Relaxed surfaces of SrO2Cs2 (R-3m)

Miller indices refer to the conventional cell with roughly a = 3.9 Å, c = 30.0 Å. A slab's termination, or an adsorbate's site, needn't be the most stable one. Unless it was free, the lattice is the bulk crystal's, which may come from another functional.

A (0001) slab (4 Cs, 4 O and 2 Sr atoms), relaxed in r2SCAN:
10
Lattice="3.8451 0 0 -1.9225 3.3299 0 0 0 32.7038" pbc="T T F"
Cs 0 0 8.19
O 1.923 1.11 9.848
Sr 0 2.22 11.265
O 0 0 12.682
Cs 1.923 1.11 14.34
Cs 0 2.22 18.364
O 0 0 20.022
Sr 1.923 1.11 21.439
O 0 2.22 22.856
Cs 0 0 24.514

A (0 1 -1 11) slab (12 Cs, 12 O and 6 Sr atoms), relaxed in r2SCAN:
30
Lattice="3.8451 0 0 1.9225 15.8929 0 0 0 28.9208" pbc="T T F"
Cs 3.845 4.732 8.054
Cs 3.845 11.619 8.736
O 1.923 6.486 8.958
Sr 3.845 8.033 9.377
O 1.923 9.914 9.466
Cs 1.923 2.081 10.278
O 3.845 3.945 10.935
Sr 1.923 5.616 11.358
O 3.845 7.489 11.729
Cs 1.923 9.506 12.182
Cs 1.923 15.349 12.398
O 1.923 1.362 13.003
Sr 3.845 3.099 13.427
O 1.923 4.867 13.844
Cs 3.845 6.807 14.383
Cs 3.845 12.731 14.538
O 1.923 14.672 15.077
Sr 1.923 0.547 15.494
O 3.845 2.283 15.918
Cs 1.923 4.189 16.523
Cs 1.923 10.032 16.739
O 3.845 12.049 17.192
Sr 1.923 13.922 17.562
O 3.845 15.593 17.985
Cs 3.845 1.564 18.643
O 1.923 9.624 19.455
Sr 3.845 11.505 19.544
O 1.923 13.052 19.963
Cs 3.845 7.92 20.185
Cs 3.845 14.806 20.866
